Relaxed structures from a DFT study of these cases:
- tricarbonyl(trimethylenemethane)ruthenium adsorbed on a full inhibitor layer of 3-hexyne (bound by hexyne + H* → C6H11*; 2.7 per nm²) on amorphous MoO3 with 4.1 OH per nm² (a model of molybdenum's native oxide)
- the reaction Ru(tmm)(CO)3 → Ru(tmm)(CO)2* + CO (Ru(tmm)(CO)3 = tricarbonyl(trimethylenemethane)ruthenium) at a full inhibitor layer of 3-hexyne (bound by hexyne + H* → C6H11*; 2.7 per nm²) on amorphous MoO3 with 4.1 OH per nm² (a model of molybdenum's native oxide)
- the reaction O-H* + Ru(tmm)(CO)3 → O-Ru(CO)3(tmm·H)* (Ru(tmm)(CO)3 = tricarbonyl(trimethylenemethane)ruthenium) at a full inhibitor layer of 3-hexyne (bound by hexyne + H* → C6H11*; 2.7 per nm²) on amorphous MoO3 with 4.1 OH per nm² (a model of molybdenum's native oxide)
- tricarbonyl(trimethylenemethane)ruthenium adsorbed on a full inhibitor layer of 3-hexyne (bound by hexyne + H* → C6H11*; 2.7 per nm²), less one molecule per cell, on amorphous MoO3 with 4.1 OH per nm² (a model of molybdenum's native oxide)
- the reaction O-H* + Ru(tmm)(CO)3 → O-Ru(CO)3(tmm·H)* (Ru(tmm)(CO)3 = tricarbonyl(trimethylenemethane)ruthenium) at a full inhibitor layer of 3-hexyne (bound by hexyne + H* → C6H11*; 2.7 per nm²), less one molecule per cell, on amorphous MoO3 with 4.1 OH per nm² (a model of molybdenum's native oxide)
- the reaction Ru(tmm)(CO)3 → Ru(tmm)(CO)2* + CO (Ru(tmm)(CO)3 = tricarbonyl(trimethylenemethane)ruthenium) at a full inhibitor layer of 3-hexyne (bound by hexyne + H* → C6H11*; 2.7 per nm²), less one molecule per cell, on amorphous MoO3 with 4.1 OH per nm² (a model of molybdenum's native oxide)

They can include metastable forms and reference structures, such as a clean host or a free molecule. Learned potentials proposed many of the starting structures, and made any amorphous part.

A slab (C24H42Mo24O77Ru), relaxed in r2SCAN+rVV10 with the first 43 atoms held:
168
Lattice="13 0 0 -6.5 11.2583 0 0 0 32.5" pbc="T T F"
O -2.151 4.494 6
O -0.95 9.185 7.229
O 8.567 1.091 7.396
Mo -2.117 4.834 7.626
O -1.539 6.527 7.747
O 6.435 5.624 7.984
O 9.152 5.327 8.115
O -0.499 4.087 8.322
O 10.257 3.019 8.43
O 5.813 8.746 8.506
O 2.169 2.164 8.592
O 3.189 4.625 8.637
Mo -1.074 8.255 8.609
O 0.763 7.199 8.722
Mo 8.963 1.84 8.828
O 2.924 8.847 8.979
O 7.749 3.328 9.081
Mo 7.602 5.463 9.164
O -2.623 8.65 9.317
O 4.824 2.537 9.488
Mo 2.947 3.269 9.6
O 0.022 9.267 9.84
O 9.829 0.616 9.915
O -0.38 1.605 9.937
O 7.693 7.056 9.885
Mo 1.635 8.255 9.87
Mo -0.291 3.282 9.985
O -5.095 9.765 10.029
O 7.378 1.193 10.089
Mo 6.277 8.704 10.109
O -2.503 11.09 10.23
Mo 6.331 2.698 10.397
O 1.331 3.843 10.587
O 6.424 4.612 10.554
O -1.199 6.78 10.633
O 5.244 7.024 10.683
O 5.21 9.742 10.908
Mo -3.538 9.984 10.949
O 9.081 5.018 10.977
O -1.529 3.874 11.064
O 2.178 7.141 11.236
O 3.85 4.557 11.278
O 2.118 9.838 11.312
O 3.039 2.057 11.479
Mo 9.016 0.256 11.623
O 9.064 2.458 11.725
Mo 4.913 5.753 11.882
O -2.686 8.612 12.003
O 5.97 2.428 12.05
Mo 9.662 4.048 12.295
Mo -1.495 7.245 12.254
O 7.214 8.298 12.33
O -4.086 10.893 12.354
O 10.328 0.21 12.649
O 0.169 7.739 12.778
O 7.535 0.504 12.86
O 6.111 5.06 13.043
O -2.152 5.788 12.962
O 0.853 2.003 13.062
O 3.924 6.663 13.083
Mo 2.755 1.686 13.156
Mo 1.971 7.05 13.195
O 11.123 3.149 13.487
O 4.558 0.738 13.623
O 8.607 4.419 13.631
O 1.47 5.561 13.801
O 3.304 3.081 13.917
Mo 6.282 1.166 13.998
Mo 7.119 8.394 14.062
Mo -0.531 2.293 14.268
O -1.803 8.088 14.536
O 2.213 8.17 14.472
O 5.748 9.394 14.545
O 6.545 2.852 14.626
O 6.972 6.74 14.722
O -4.405 9.046 14.793
O 11.932 0.78 14.937
Mo 6.664 4.767 14.908
O 2.183 0.74 14.974
H 2.837 9.565 14.954
H -2.236 10.671 15.081
O 3.288 10.401 15.255
O 6.56 0.23 15.364
O 0.087 3.245 15.541
O 5.205 4.941 15.696
O -2.504 10.318 15.949
H -0.77 4.596 16.026
H 2.179 5.35 16.013
Mo -2.635 8.222 16.027
O -3.549 6.719 16.132
O 7.85 4.716 16.237
H 0.892 7.934 16.225
Mo 4.867 10.363 16.187
O 9.959 3.055 16.251
O -1.441 5.271 16.281
Mo -4.397 11.004 16.456
O -6.143 10.675 16.641
Mo 9.834 4.683 16.714
H 5.078 2.08 16.799
H 7.275 7.308 16.944
O 4.752 8.872 16.954
C 2.225 5.363 17.101
C 0.897 7.471 17.205
H 3.009 7.363 17.297
O -1.366 7.977 17.303
H 3.16 4.889 17.402
O -4.008 9.172 17.381
O 10.927 0.271 17.51
H 1.397 4.757 17.474
C 2.147 6.795 17.653
O 2.507 0.788 17.758
C 5.236 2.487 17.791
H -1.153 11.038 17.805
H 5.38 3.558 17.856
C -0.253 7.441 17.889
C 7.231 7.68 17.959
H -0.061 1.634 18.119
H 8.86 1.645 18.35
H 5.407 6.659 18.257
C -4.912 8.636 18.314
O 9.742 4.704 18.404
C 10.928 1.242 18.46
C -0.936 1.91 18.701
H 2.207 6.762 18.744
C 5.468 0.267 18.766
C 5.777 1.653 18.811
C 6.225 7.044 18.871
C 9.594 1.379 19.119
H 7.198 5.107 19.084
H 2.56 10.528 19.108
C -0.475 6.843 19.243
Ru 3.757 1.671 19.276
H 0.105 5.917 19.291
H -1.524 6.558 19.334
H -0.026 3.681 19.384
H 5.78 7.797 19.527
H -4.81 10.322 19.603
H -0.719 10.901 19.593
C -0.762 2.959 19.748
C 2.888 3.285 19.712
C 6.803 5.906 19.715
C -4.746 9.23 19.67
H -2.588 9.21 19.665
C 9.16 0.09 19.821
H 9.637 2.209 19.823
H -1.69 3.512 19.9
C 5.656 2.224 20.133
O 2.486 4.294 20.097
H 5.799 3.291 20.249
H 8.193 0.232 20.303
H 7.625 6.257 20.342
H -3.317 7.741 20.328
H 1.009 8.005 20.323
C -3.404 8.829 20.28
H 7.431 8.898 20.304
H 6.031 5.491 20.366
C -0.052 7.76 20.393
H -0.613 8.693 20.384
H 3.385 11.054 20.582
C 3.145 0.837 20.85
H 0.634 1.787 20.934
H 5.95 1.62 20.984
C -0.273 2.376 21.077
H -3.289 9.232 21.285
H -0.227 7.271 21.352
H 11.97 1.719 21.509
H -0.052 3.169 21.794
O 2.908 0.436 21.904
